Relaxed surfaces of InTa3 (Pm-3n)

Miller indices refer to the conventional cell with roughly a = 5.3 Å. A slab's termination, or an adsorbate's site, needn't be the most stable one. Unless it was free, the lattice is the bulk crystal's, which may come from another functional.

A (211) slab (8 In and 24 Ta atoms), relaxed in RPBE:
32
Lattice="7.5812 0 0 0 9.285 0 0 0 22.5597" pbc="T T F"
In 7.528 2.919 7.727
In 0.053 7.561 7.727
Ta 2.701 4.172 7.763
Ta 4.88 8.815 7.763
Ta 2.128 0.502 8.085
Ta 5.453 5.144 8.085
Ta 4.533 2.371 8.692
Ta 3.048 7.013 8.692
Ta 6.625 0.734 9.547
Ta 0.957 5.377 9.547
Ta 1.925 2.355 10.029
Ta 5.656 6.997 10.029
In 3.838 0.047 10.409
In 3.743 4.689 10.409
Ta 6.558 3.826 10.566
Ta 1.023 8.468 10.566
Ta 4.814 2.364 11.994
Ta 2.767 7.007 11.994
In 0.048 1.501 12.15
In 7.533 6.143 12.15
Ta 1.865 3.835 12.53
Ta 5.716 8.478 12.53
Ta 2.834 0.813 13.013
Ta 4.747 5.456 13.013
Ta 6.839 3.819 13.868
Ta 0.742 8.462 13.868
Ta 5.919 1.046 14.475
Ta 1.663 5.688 14.475
Ta 1.09 2.018 14.797
In 3.844 3.271 14.833
Ta 6.491 6.66 14.797
In 3.738 7.914 14.833

A (211) slab with H added as an adsorbate (1 H, 8 In and 24 Ta atoms), relaxed in RPBE with the first 16 atoms held:
33
Lattice="7.5812 0 0 0 9.285 0 0 0 22.5597" pbc="T T F"
In 7.528 2.919 6.477
Ta 2.701 4.172 6.513
In 0.053 7.561 6.477
Ta 4.88 8.815 6.513
Ta 2.128 0.502 6.835
Ta 5.453 5.144 6.835
Ta 4.533 2.371 7.442
Ta 3.048 7.013 7.442
Ta 6.625 0.734 8.297
Ta 0.957 5.377 8.297
Ta 1.925 2.355 8.779
Ta 5.656 6.997 8.779
In 3.838 0.047 9.159
In 3.743 4.689 9.159
Ta 6.558 3.826 9.316
Ta 1.023 8.468 9.316
Ta 4.811 2.356 10.736
Ta 2.761 7.006 10.732
In 0.053 1.499 10.91
In 7.536 6.153 10.895
Ta 1.858 3.85 11.259
Ta 5.72 8.482 11.284
Ta 4.762 5.494 11.731
Ta 2.832 0.812 11.784
Ta 6.816 3.834 12.592
Ta 0.745 8.439 12.63
Ta 5.868 1.072 13.21
Ta 1.662 5.689 13.22
Ta 1.14 2.155 13.525
In 3.863 3.309 13.556
Ta 6.495 6.629 13.557
In 3.748 7.909 13.576
H 0.079 0.523 14.044

A (211) slab with H added as an adsorbate (1 H, 8 In and 24 Ta atoms), relaxed in RPBE with the first 16 atoms held:
33
Lattice="7.5812 0 0 0 9.285 0 0 0 22.5597" pbc="T T F"
In 7.528 2.919 6.477
Ta 2.701 4.172 6.513
In 0.053 7.561 6.477
Ta 4.88 8.815 6.513
Ta 2.128 0.502 6.835
Ta 5.453 5.144 6.835
Ta 4.533 2.371 7.442
Ta 3.048 7.013 7.442
Ta 6.625 0.734 8.297
Ta 0.957 5.377 8.297
Ta 1.925 2.355 8.779
Ta 5.656 6.997 8.779
In 3.838 0.047 9.159
In 3.743 4.689 9.159
Ta 6.558 3.826 9.316
Ta 1.023 8.468 9.316
Ta 4.804 2.372 10.703
Ta 2.782 7.011 10.758
In 0.045 1.495 10.912
In 7.543 6.148 10.912
Ta 5.698 8.484 11.247
Ta 1.879 3.827 11.285
Ta 2.864 0.784 11.778
Ta 4.758 5.48 11.771
Ta 6.824 3.813 12.605
Ta 0.726 8.467 12.646
Ta 1.696 5.675 13.222
Ta 6 0.902 13.307
Ta 1.157 2.132 13.504
In 3.93 3.215 13.568
Ta 6.537 6.666 13.59
In 3.776 7.893 13.592
H 7.063 8.662 14.235

A (211) slab with OH added as an adsorbate (1 H, 8 In, 1 O and 24 Ta atoms), relaxed in RPBE with the first 16 atoms held:
34
Lattice="7.5812 0 0 0 9.285 0 0 0 22.5597" pbc="T T F"
In 7.528 2.919 6.477
Ta 2.701 4.172 6.513
In 0.053 7.561 6.477
Ta 4.88 8.815 6.513
Ta 2.128 0.502 6.835
Ta 5.453 5.144 6.835
Ta 4.533 2.371 7.442
Ta 3.048 7.013 7.442
Ta 6.625 0.734 8.297
Ta 0.957 5.377 8.297
Ta 1.925 2.355 8.779
Ta 5.656 6.997 8.779
In 3.838 0.047 9.159
In 3.743 4.689 9.159
Ta 6.558 3.826 9.316
Ta 1.023 8.468 9.316
Ta 4.816 2.344 10.724
Ta 2.751 7.019 10.747
In 0.06 1.48 10.933
In 7.54 6.166 10.894
Ta 1.847 3.861 11.242
Ta 5.721 8.49 11.288
Ta 4.769 5.529 11.698
Ta 2.84 0.814 11.785
Ta 6.804 3.83 12.56
Ta 0.755 8.413 12.689
Ta 5.797 1.099 13.214
Ta 1.65 5.679 13.226
Ta 1.191 2.199 13.535
In 3.877 3.354 13.545
Ta 6.471 6.552 13.563
In 3.763 7.901 13.586
O 0.079 0.52 14.378
H 0.129 0.192 15.291

A (211) slab with OH added as an adsorbate (1 H, 8 In, 1 O and 24 Ta atoms), relaxed in RPBE with the first 16 atoms held:
34
Lattice="7.5812 0 0 0 9.285 0 0 0 22.5597" pbc="T T F"
In 7.528 2.919 6.477
Ta 2.701 4.172 6.513
In 0.053 7.561 6.477
Ta 4.88 8.815 6.513
Ta 2.128 0.502 6.835
Ta 5.453 5.144 6.835
Ta 4.533 2.371 7.442
Ta 3.048 7.013 7.442
Ta 6.625 0.734 8.297
Ta 0.957 5.377 8.297
Ta 1.925 2.355 8.779
Ta 5.656 6.997 8.779
In 3.838 0.047 9.159
In 3.743 4.689 9.159
Ta 6.558 3.826 9.316
Ta 1.023 8.468 9.316
Ta 4.834 2.33 10.718
Ta 2.754 6.986 10.72
In 0.08 1.52 10.943
In 7.521 6.132 10.887
Ta 1.872 3.872 11.235
Ta 5.749 8.481 11.245
Ta 2.862 0.835 11.81
Ta 4.739 5.446 11.775
Ta 6.837 3.84 12.634
Ta 0.792 8.429 12.566
Ta 5.831 1.03 13.186
Ta 1.635 5.656 13.211
In 3.813 3.228 13.479
Ta 6.499 6.677 13.529
In 3.744 7.884 13.542
Ta 0.989 1.941 13.783
O 1.081 1.824 15.708
H 1.728 1.362 16.262

A (100) slab (8 In and 24 Ta atoms), relaxed in RPBE:
32
Lattice="7.5812 0 0 0 7.5812 0 0 0 25.6214" pbc="T T F"
Ta 1.895 1.895 7.626
In 7.465 3.907 8.462
In 3.907 7.465 8.462
Ta 6.768 1.055 9.008
Ta 4.603 2.736 9.008
Ta 2.736 4.603 9.008
Ta 1.055 6.768 9.008
Ta 5.686 5.686 10.045
Ta 1.895 1.895 10.136
Ta 4.757 0.935 11.351
Ta 6.615 2.856 11.351
Ta 0.935 4.757 11.351
Ta 2.856 6.615 11.351
In 3.797 3.797 11.617
In 7.575 7.575 11.617
Ta 5.686 5.686 12.752
Ta 1.895 1.895 12.869
In 3.784 0.006 14.005
In 0.006 3.784 14.005
Ta 6.646 0.967 14.271
Ta 4.725 2.824 14.271
Ta 2.824 4.725 14.271
Ta 0.967 6.646 14.271
Ta 5.686 5.686 15.486
Ta 1.895 1.895 15.576
Ta 4.845 0.813 16.613
Ta 6.526 2.978 16.613
Ta 0.813 4.845 16.613
Ta 2.978 6.526 16.613
In 0.116 0.116 17.159
In 3.674 3.674 17.159
Ta 5.686 5.686 17.996

A (100) slab with H added as an adsorbate (1 H, 8 In and 24 Ta atoms), relaxed in RPBE with the first 23 atoms held:
33
Lattice="7.5812 0 0 0 7.5812 0 0 0 25.6214" pbc="T T F"
Ta 1.895 1.895 6.376
In 7.465 3.907 7.212
In 3.907 7.465 7.212
Ta 6.768 1.055 7.758
Ta 4.603 2.736 7.758
Ta 2.736 4.603 7.758
Ta 1.055 6.768 7.758
Ta 5.686 5.686 8.795
Ta 1.895 1.895 8.886
Ta 4.757 0.935 10.101
Ta 6.615 2.856 10.101
Ta 0.935 4.757 10.101
Ta 2.856 6.615 10.101
In 3.797 3.797 10.367
In 7.575 7.575 10.367
Ta 5.686 5.686 11.502
Ta 1.895 1.895 11.619
In 3.784 0.006 12.755
In 0.006 3.784 12.755
Ta 6.646 0.967 13.021
Ta 4.725 2.824 13.021
Ta 2.824 4.725 13.021
Ta 0.967 6.646 13.021
Ta 1.844 1.946 14.325
Ta 5.692 5.68 14.254
Ta 6.536 2.954 15.326
Ta 0.836 4.836 15.326
Ta 4.817 0.877 15.385
Ta 2.914 6.555 15.385
In 0.084 0.109 15.905
In 3.682 3.707 15.905
Ta 5.418 5.954 16.752
H 4.018 7.353 16.956

A (100) slab with H added as an adsorbate (1 H, 8 In and 24 Ta atoms), relaxed in RPBE with the first 23 atoms held:
33
Lattice="7.5812 0 0 0 7.5812 0 0 0 25.6214" pbc="T T F"
Ta 1.895 1.895 6.376
In 7.465 3.907 7.212
In 3.907 7.465 7.212
Ta 6.768 1.055 7.758
Ta 4.603 2.736 7.758
Ta 2.736 4.603 7.758
Ta 1.055 6.768 7.758
Ta 5.686 5.686 8.795
Ta 1.895 1.895 8.886
Ta 4.757 0.935 10.101
Ta 6.615 2.856 10.101
Ta 0.935 4.757 10.101
Ta 2.856 6.615 10.101
In 3.797 3.797 10.367
In 7.575 7.575 10.367
Ta 5.686 5.686 11.502
Ta 1.895 1.895 11.619
In 3.784 0.006 12.755
In 0.006 3.784 12.755
Ta 6.646 0.967 13.021
Ta 4.725 2.824 13.021
Ta 2.824 4.725 13.021
Ta 0.967 6.646 13.021
Ta 5.673 5.703 14.292
Ta 1.975 1.816 14.381
Ta 4.788 0.87 15.318
Ta 2.923 6.585 15.317
Ta 6.569 2.911 15.378
Ta 0.882 4.804 15.377
H 0.949 2.844 15.767
In 0.051 0.035 15.884
In 3.756 3.741 15.883
Ta 6.137 5.235 16.816

A (100) slab (8 In and 24 Ta atoms), relaxed in RPBE with the first 23 atoms held:
32
Lattice="7.5812 0 0 0 7.5812 0 0 0 25.6214" pbc="T T F"
Ta 1.895 1.895 6.376
In 7.465 3.907 7.212
In 3.907 7.465 7.212
Ta 6.768 1.055 7.758
Ta 4.603 2.736 7.758
Ta 2.736 4.603 7.758
Ta 1.055 6.768 7.758
Ta 5.686 5.686 8.795
Ta 1.895 1.895 8.886
Ta 4.757 0.935 10.101
Ta 6.615 2.856 10.101
Ta 0.935 4.757 10.101
Ta 2.856 6.615 10.101
In 3.797 3.797 10.367
In 7.575 7.575 10.367
Ta 5.686 5.686 11.502
Ta 1.895 1.895 11.619
In 3.784 0.006 12.755
In 0.006 3.784 12.755
Ta 6.646 0.967 13.021
Ta 4.725 2.824 13.021
Ta 2.824 4.725 13.021
Ta 0.967 6.646 13.021
Ta 1.831 1.96 14.34
Ta 5.694 5.678 14.294
Ta 6.549 2.949 15.321
Ta 0.841 4.822 15.321
Ta 4.799 0.882 15.365
Ta 2.909 6.572 15.365
In 0.053 0.094 15.901
In 3.696 3.737 15.901
Ta 5.259 6.112 16.81

A (100) slab with OH added as an adsorbate (1 H, 8 In, 1 O and 24 Ta atoms), relaxed in RPBE with the first 23 atoms held:
34
Lattice="7.5812 0 0 0 7.5812 0 0 0 25.6214" pbc="T T F"
Ta 1.895 1.895 6.376
In 7.465 3.907 7.212
In 3.907 7.465 7.212
Ta 6.768 1.055 7.758
Ta 4.603 2.736 7.758
Ta 2.736 4.603 7.758
Ta 1.055 6.768 7.758
Ta 5.686 5.686 8.795
Ta 1.895 1.895 8.886
Ta 4.757 0.935 10.101
Ta 6.615 2.856 10.101
Ta 0.935 4.757 10.101
Ta 2.856 6.615 10.101
In 3.797 3.797 10.367
In 7.575 7.575 10.367
Ta 5.686 5.686 11.502
Ta 1.895 1.895 11.619
In 3.784 0.006 12.755
In 0.006 3.784 12.755
Ta 6.646 0.967 13.021
Ta 4.725 2.824 13.021
Ta 2.824 4.725 13.021
Ta 0.967 6.646 13.021
Ta 5.685 5.685 14.203
Ta 1.895 1.895 14.339
Ta 4.848 0.801 15.367
Ta 6.523 2.992 15.369
Ta 0.801 4.848 15.367
Ta 2.992 6.523 15.369
In 0.099 0.099 15.882
In 3.691 3.691 15.884
Ta 5.685 5.685 16.918
O 5.683 5.683 18.814
H 5.668 5.668 19.777

A (100) slab with OH added as an adsorbate (1 H, 8 In, 1 O and 24 Ta atoms), relaxed in RPBE with the first 23 atoms held:
34
Lattice="7.5812 0 0 0 7.5812 0 0 0 25.6214" pbc="T T F"
Ta 1.895 1.895 6.376
In 7.465 3.907 7.212
In 3.907 7.465 7.212
Ta 6.768 1.055 7.758
Ta 4.603 2.736 7.758
Ta 2.736 4.603 7.758
Ta 1.055 6.768 7.758
Ta 5.686 5.686 8.795
Ta 1.895 1.895 8.886
Ta 4.757 0.935 10.101
Ta 6.615 2.856 10.101
Ta 0.935 4.757 10.101
Ta 2.856 6.615 10.101
In 3.797 3.797 10.367
In 7.575 7.575 10.367
Ta 5.686 5.686 11.502
Ta 1.895 1.895 11.619
In 3.784 0.006 12.755
In 0.006 3.784 12.755
Ta 6.646 0.967 13.021
Ta 4.725 2.824 13.021
Ta 2.824 4.725 13.021
Ta 0.967 6.646 13.021
Ta 1.864 1.854 14.333
Ta 5.684 5.67 14.256
Ta 4.868 0.91 15.321
Ta 0.883 4.912 15.271
Ta 2.994 6.622 15.442
Ta 6.595 3.034 15.581
In 3.626 3.739 15.777
In 0.106 0.136 15.967
Ta 5.619 5.792 16.793
O 6.314 3.898 17.573
H 5.738 3.366 18.149

A (100) slab with OH added as an adsorbate (1 H, 8 In, 1 O and 24 Ta atoms), relaxed in RPBE with the first 23 atoms held:
34
Lattice="7.5812 0 0 0 7.5812 0 0 0 25.6214" pbc="T T F"
Ta 1.895 1.895 6.376
In 7.465 3.907 7.212
In 3.907 7.465 7.212
Ta 6.768 1.055 7.758
Ta 4.603 2.736 7.758
Ta 2.736 4.603 7.758
Ta 1.055 6.768 7.758
Ta 5.686 5.686 8.795
Ta 1.895 1.895 8.886
Ta 4.757 0.935 10.101
Ta 6.615 2.856 10.101
Ta 0.935 4.757 10.101
Ta 2.856 6.615 10.101
In 3.797 3.797 10.367
In 7.575 7.575 10.367
Ta 5.686 5.686 11.502
Ta 1.895 1.895 11.619
In 3.784 0.006 12.755
In 0.006 3.784 12.755
Ta 6.646 0.967 13.021
Ta 4.725 2.824 13.021
Ta 2.824 4.725 13.021
Ta 0.967 6.646 13.021
Ta 5.665 5.707 14.245
Ta 1.961 1.827 14.361
Ta 4.836 0.834 15.32
Ta 2.956 6.534 15.321
Ta 6.594 2.911 15.38
Ta 0.881 4.776 15.38
In 0.081 0.02 15.881
In 3.768 3.707 15.881
Ta 6.136 5.233 16.979
O 6.437 4.94 18.847
H 6.989 4.393 19.422

A (100) slab with OH added as an adsorbate (1 H, 8 In, 1 O and 24 Ta atoms), relaxed in RPBE with the first 23 atoms held:
34
Lattice="7.5812 0 0 0 7.5812 0 0 0 25.6214" pbc="T T F"
Ta 1.895 1.895 6.376
In 7.465 3.907 7.212
In 3.907 7.465 7.212
Ta 6.768 1.055 7.758
Ta 4.603 2.736 7.758
Ta 2.736 4.603 7.758
Ta 1.055 6.768 7.758
Ta 5.686 5.686 8.795
Ta 1.895 1.895 8.886
Ta 4.757 0.935 10.101
Ta 6.615 2.856 10.101
Ta 0.935 4.757 10.101
Ta 2.856 6.615 10.101
In 3.797 3.797 10.367
In 7.575 7.575 10.367
Ta 5.686 5.686 11.502
Ta 1.895 1.895 11.619
In 3.784 0.006 12.755
In 0.006 3.784 12.755
Ta 6.646 0.967 13.021
Ta 4.725 2.824 13.021
Ta 2.824 4.725 13.021
Ta 0.967 6.646 13.021
Ta 5.675 5.696 14.247
Ta 1.917 1.875 14.335
Ta 4.843 0.858 15.392
Ta 6.581 2.944 15.377
Ta 0.847 4.791 15.377
Ta 2.933 6.529 15.394
In 0.116 0.085 15.882
In 3.706 3.676 15.883
Ta 5.774 5.598 16.768
O 4.225 7.153 17.175
H 3.856 7.523 17.995

A (210) slab (16 In and 48 Ta atoms), relaxed in RPBE:
64
Lattice="10.7214 0 0 0 11.9869 0 0 0 24.4895" pbc="T T F"
In 0 11.885 7.361
In 2.699 3.36 8.148
In 8.023 3.36 8.148
Ta 0 4.811 8.291
Ta 5.361 4.802 8.259
Ta 2.687 6.327 8.741
Ta 8.035 6.327 8.741
Ta 2.606 0.371 8.801
Ta 8.115 0.371 8.801
Ta 1.36 9.725 8.982
Ta 3.958 9.728 8.976
Ta 6.763 9.728 8.976
Ta 9.361 9.725 8.982
Ta 0 2.342 9.188
Ta 5.361 2.439 9.297
In 0 7.259 9.805
In 5.361 7.257 9.76
Ta 5.361 11.928 10.222
Ta 0 -0.001 10.443
Ta 1.365 4.766 10.726
Ta 9.356 4.766 10.726
Ta 4.014 4.749 10.787
Ta 6.707 4.749 10.787
Ta 2.689 1.94 10.952
Ta 8.032 1.94 10.952
Ta 2.694 7.887 10.951
Ta 8.028 7.887 10.951
In 2.691 10.922 11.339
In 8.031 10.922 11.339
Ta 0 9.59 11.702
Ta 5.361 9.629 11.654
In 0 2.456 12.229
In 5.361 2.339 12.261
Ta 0 7.152 12.836
Ta 5.361 7.191 12.787
In 2.67 5.86 13.15
In 8.051 5.86 13.15
Ta 2.672 2.855 13.538
Ta 8.05 2.855 13.538
Ta 2.667 8.895 13.539
Ta 8.054 8.895 13.539
Ta 1.346 0.046 13.703
Ta 9.375 0.046 13.703
Ta 3.996 0.029 13.764
Ta 6.726 0.029 13.764
Ta 5.361 4.795 14.047
Ta 0 4.853 14.267
In 0 9.525 14.73
In 5.361 9.522 14.684
Ta 0 2.355 15.192
Ta 5.361 2.452 15.302
Ta 1.403 7.054 15.513
Ta 4 7.057 15.507
Ta 6.721 7.057 15.507
Ta 9.319 7.054 15.513
Ta 2.754 4.423 15.689
Ta 7.967 4.423 15.689
Ta 2.674 10.455 15.748
Ta 8.047 10.455 15.748
Ta 0 11.979 16.23
Ta 5.361 11.971 16.199
In 2.662 1.435 16.341
In 8.059 1.435 16.341
In 5.361 4.897 17.128

A (210) slab with H added as an adsorbate (1 H, 16 In and 48 Ta atoms), relaxed in RPBE with the first 45 atoms held:
65
Lattice="10.7214 0 0 0 11.9869 0 0 0 24.4895" pbc="T T F"
In 0 11.885 6.111
In 2.699 3.36 6.898
In 8.023 3.36 6.898
Ta 0 4.811 7.041
Ta 5.361 4.802 7.009
Ta 2.687 6.327 7.491
Ta 8.035 6.327 7.491
Ta 2.606 0.371 7.551
Ta 8.115 0.371 7.551
Ta 1.36 9.725 7.732
Ta 3.958 9.728 7.726
Ta 6.763 9.728 7.726
Ta 9.361 9.725 7.732
Ta 0 2.342 7.938
Ta 5.361 2.439 8.047
In 5.361 7.257 8.51
In 0 7.259 8.555
Ta 5.361 11.928 8.972
Ta 0 -0.001 9.193
Ta 4.014 4.749 9.537
Ta 6.707 4.749 9.537
Ta 1.365 4.766 9.476
Ta 9.356 4.766 9.476
Ta 2.689 1.94 9.702
Ta 8.032 1.94 9.702
Ta 2.694 7.887 9.701
Ta 8.028 7.887 9.701
In 2.691 10.922 10.089
In 8.031 10.922 10.089
Ta 5.361 9.629 10.404
Ta 0 9.59 10.452
In 5.361 2.339 11.011
In 0 2.456 10.979
Ta 5.361 7.191 11.537
Ta 0 7.152 11.586
In 2.67 5.86 11.9
In 8.051 5.86 11.9
Ta 2.672 2.855 12.288
Ta 8.05 2.855 12.288
Ta 2.667 8.895 12.289
Ta 8.054 8.895 12.289
Ta 1.346 0.046 12.453
Ta 3.996 0.029 12.514
Ta 6.726 0.029 12.514
Ta 9.375 0.046 12.453
Ta 5.361 4.8 12.786
Ta 0 4.823 12.951
In 5.361 9.53 13.44
In 0 9.503 13.469
Ta 0 2.361 13.954
Ta 5.361 2.464 14.054
Ta 3.99 7.075 14.232
Ta 6.731 7.075 14.232
Ta 1.342 6.963 14.309
Ta 9.38 6.963 14.309
Ta 2.771 4.414 14.432
Ta 7.95 4.414 14.432
Ta 2.666 10.471 14.49
Ta 8.055 10.471 14.49
Ta 5.361 11.981 14.946
Ta 0 11.97 14.962
In 2.664 1.437 15.093
In 8.057 1.437 15.093
H 0 7.22 15.734
In 5.361 4.923 15.87

A (210) slab with H added as an adsorbate (1 H, 16 In and 48 Ta atoms), relaxed in RPBE with the first 45 atoms held:
65
Lattice="10.7214 0 0 0 11.9869 0 0 0 24.4895" pbc="T T F"
In 0 11.885 6.111
In 2.699 3.36 6.898
In 8.023 3.36 6.898
Ta 0 4.811 7.041
Ta 5.361 4.802 7.009
Ta 2.687 6.327 7.491
Ta 8.035 6.327 7.491
Ta 2.606 0.371 7.551
Ta 8.115 0.371 7.551
Ta 1.36 9.725 7.732
Ta 3.958 9.728 7.726
Ta 6.763 9.728 7.726
Ta 9.361 9.725 7.732
Ta 0 2.342 7.938
Ta 5.361 2.439 8.047
In 5.361 7.257 8.51
In 0 7.259 8.555
Ta 5.361 11.928 8.972
Ta 0 -0.001 9.193
Ta 4.014 4.749 9.537
Ta 6.707 4.749 9.537
Ta 1.365 4.766 9.476
Ta 9.356 4.766 9.476
Ta 2.689 1.94 9.702
Ta 8.032 1.94 9.702
Ta 2.694 7.887 9.701
Ta 8.028 7.887 9.701
In 2.691 10.922 10.089
In 8.031 10.922 10.089
Ta 5.361 9.629 10.404
Ta 0 9.59 10.452
In 5.361 2.339 11.011
In 0 2.456 10.979
Ta 5.361 7.191 11.537
Ta 0 7.152 11.586
In 2.67 5.86 11.9
In 8.051 5.86 11.9
Ta 2.672 2.855 12.288
Ta 8.05 2.855 12.288
Ta 2.667 8.895 12.289
Ta 8.054 8.895 12.289
Ta 1.346 0.046 12.453
Ta 3.996 0.029 12.514
Ta 6.726 0.029 12.514
Ta 9.375 0.046 12.453
Ta 5.344 4.79 12.799
Ta 0.008 4.833 12.988
In 5.361 9.519 13.415
In 0.006 9.536 13.452
Ta 10.704 2.358 13.949
Ta 5.371 2.446 14.052
Ta 1.364 7.029 14.242
Ta 4.007 7.044 14.239
Ta 6.735 7.101 14.336
Ta 9.294 7.153 14.305
Ta 2.735 4.423 14.437
Ta 7.961 4.425 14.432
Ta 2.675 10.465 14.493
Ta 8.043 10.34 14.55
Ta 5.375 11.951 14.948
Ta 10.703 11.965 14.968
In 2.661 1.436 15.088
In 8.055 1.4 15.084
H 8.014 8.221 15.512
In 5.359 4.893 15.867

A (210) slab with OH added as an adsorbate (1 H, 16 In, 1 O and 48 Ta atoms), relaxed in RPBE with the first 45 atoms held:
66
Lattice="10.7214 0 0 0 11.9869 0 0 0 24.4895" pbc="T T F"
In 0 11.885 6.111
In 2.699 3.36 6.898
In 8.023 3.36 6.898
Ta 0 4.811 7.041
Ta 5.361 4.802 7.009
Ta 2.687 6.327 7.491
Ta 8.035 6.327 7.491
Ta 2.606 0.371 7.551
Ta 8.115 0.371 7.551
Ta 1.36 9.725 7.732
Ta 3.958 9.728 7.726
Ta 6.763 9.728 7.726
Ta 9.361 9.725 7.732
Ta 0 2.342 7.938
Ta 5.361 2.439 8.047
In 5.361 7.257 8.51
In 0 7.259 8.555
Ta 5.361 11.928 8.972
Ta 0 -0.001 9.193
Ta 4.014 4.749 9.537
Ta 6.707 4.749 9.537
Ta 1.365 4.766 9.476
Ta 9.356 4.766 9.476
Ta 2.689 1.94 9.702
Ta 8.032 1.94 9.702
Ta 2.694 7.887 9.701
Ta 8.028 7.887 9.701
In 2.691 10.922 10.089
In 8.031 10.922 10.089
Ta 5.361 9.629 10.404
Ta 0 9.59 10.452
In 5.361 2.339 11.011
In 0 2.456 10.979
Ta 5.361 7.191 11.537
Ta 0 7.152 11.586
In 2.67 5.86 11.9
In 8.051 5.86 11.9
Ta 2.672 2.855 12.288
Ta 8.05 2.855 12.288
Ta 2.667 8.895 12.289
Ta 8.054 8.895 12.289
Ta 1.346 0.046 12.453
Ta 3.996 0.029 12.514
Ta 6.726 0.029 12.514
Ta 9.375 0.046 12.453
Ta 5.361 4.799 12.788
Ta 0 4.834 12.944
In 0 9.494 13.45
In 5.361 9.539 13.44
Ta -0.001 2.371 13.956
Ta 5.362 2.466 14.054
Ta 3.991 7.09 14.224
Ta 6.732 7.091 14.224
Ta 2.797 4.403 14.43
Ta 7.926 4.402 14.431
Ta 1.378 6.924 14.359
Ta 9.346 6.923 14.358
Ta 2.668 10.474 14.49
Ta 8.054 10.474 14.49
Ta 5.36 0.001 14.946
Ta 0.001 11.962 14.949
In 2.659 1.437 15.096
In 8.062 1.436 15.097
In 5.361 4.937 15.874
O 0 7.232 15.967
H 0 7.996 16.567

A (210) slab with OH added as an adsorbate (1 H, 16 In, 1 O and 48 Ta atoms), relaxed in RPBE with the first 45 atoms held:
66
Lattice="10.7214 0 0 0 11.9869 0 0 0 24.4895" pbc="T T F"
In 0 11.885 6.111
In 2.699 3.36 6.898
In 8.023 3.36 6.898
Ta 0 4.811 7.041
Ta 5.361 4.802 7.009
Ta 2.687 6.327 7.491
Ta 8.035 6.327 7.491
Ta 2.606 0.371 7.551
Ta 8.115 0.371 7.551
Ta 1.36 9.725 7.732
Ta 3.958 9.728 7.726
Ta 6.763 9.728 7.726
Ta 9.361 9.725 7.732
Ta 0 2.342 7.938
Ta 5.361 2.439 8.047
In 5.361 7.257 8.51
In 0 7.259 8.555
Ta 5.361 11.928 8.972
Ta 0 -0.001 9.193
Ta 4.014 4.749 9.537
Ta 6.707 4.749 9.537
Ta 1.365 4.766 9.476
Ta 9.356 4.766 9.476
Ta 2.689 1.94 9.702
Ta 8.032 1.94 9.702
Ta 2.694 7.887 9.701
Ta 8.028 7.887 9.701
In 2.691 10.922 10.089
In 8.031 10.922 10.089
Ta 5.361 9.629 10.404
Ta 0 9.59 10.452
In 5.361 2.339 11.011
In 0 2.456 10.979
Ta 5.361 7.191 11.537
Ta 0 7.152 11.586
In 2.67 5.86 11.9
In 8.051 5.86 11.9
Ta 2.672 2.855 12.288
Ta 8.05 2.855 12.288
Ta 2.667 8.895 12.289
Ta 8.054 8.895 12.289
Ta 1.346 0.046 12.453
Ta 3.996 0.029 12.514
Ta 6.726 0.029 12.514
Ta 9.375 0.046 12.453
Ta 5.339 4.795 12.807
Ta 0.003 4.841 12.995
In 5.354 9.519 13.411
In 0.004 9.536 13.451
Ta 10.695 2.353 13.944
Ta 5.376 2.439 14.052
Ta 1.361 7.037 14.231
Ta 3.997 7.044 14.242
Ta 6.705 7.086 14.325
Ta 9.31 7.133 14.315
Ta 2.718 4.419 14.44
Ta 7.955 4.426 14.429
Ta 2.672 10.454 14.488
Ta 8.033 10.305 14.616
Ta 5.395 11.94 14.947
Ta 10.679 11.959 14.964
In 2.658 1.426 15.079
In 8.053 1.39 15.084
O 8.032 8.385 15.761
In 5.347 4.888 15.87
H 8.002 8.247 16.723

A (210) slab with OH added as an adsorbate (1 H, 16 In, 1 O and 48 Ta atoms), relaxed in RPBE with the first 45 atoms held:
66
Lattice="10.7214 0 0 0 11.9869 0 0 0 24.4895" pbc="T T F"
In 0 11.885 6.111
In 2.699 3.36 6.898
In 8.023 3.36 6.898
Ta 0 4.811 7.041
Ta 5.361 4.802 7.009
Ta 2.687 6.327 7.491
Ta 8.035 6.327 7.491
Ta 2.606 0.371 7.551
Ta 8.115 0.371 7.551
Ta 1.36 9.725 7.732
Ta 3.958 9.728 7.726
Ta 6.763 9.728 7.726
Ta 9.361 9.725 7.732
Ta 0 2.342 7.938
Ta 5.361 2.439 8.047
In 5.361 7.257 8.51
In 0 7.259 8.555
Ta 5.361 11.928 8.972
Ta 0 -0.001 9.193
Ta 4.014 4.749 9.537
Ta 6.707 4.749 9.537
Ta 1.365 4.766 9.476
Ta 9.356 4.766 9.476
Ta 2.689 1.94 9.702
Ta 8.032 1.94 9.702
Ta 2.694 7.887 9.701
Ta 8.028 7.887 9.701
In 2.691 10.922 10.089
In 8.031 10.922 10.089
Ta 5.361 9.629 10.404
Ta 0 9.59 10.452
In 5.361 2.339 11.011
In 0 2.456 10.979
Ta 5.361 7.191 11.537
Ta 0 7.152 11.586
In 2.67 5.86 11.9
In 8.051 5.86 11.9
Ta 2.672 2.855 12.288
Ta 8.05 2.855 12.288
Ta 2.667 8.895 12.289
Ta 8.054 8.895 12.289
Ta 1.346 0.046 12.453
Ta 3.996 0.029 12.514
Ta 6.726 0.029 12.514
Ta 9.375 0.046 12.453
Ta 5.36 4.792 12.791
Ta 0 4.829 13.025
In 5.361 9.519 13.441
In 0 9.559 13.514
Ta 10.718 2.284 13.921
Ta 5.362 2.46 14.055
Ta 9.325 7.062 14.249
Ta 3.997 7.05 14.256
Ta 6.722 7.047 14.255
Ta 1.396 7.061 14.25
Ta 2.742 4.428 14.435
Ta 7.978 4.426 14.435
Ta 2.653 10.452 14.503
Ta 8.07 10.451 14.503
Ta 5.358 11.973 14.943
In 2.662 1.41 15.042
In 8.057 1.407 15.043
Ta 0.002 11.902 15.307
In 5.36 4.892 15.874
O 0.006 11.816 17.226
H 0.009 0.4 18.006
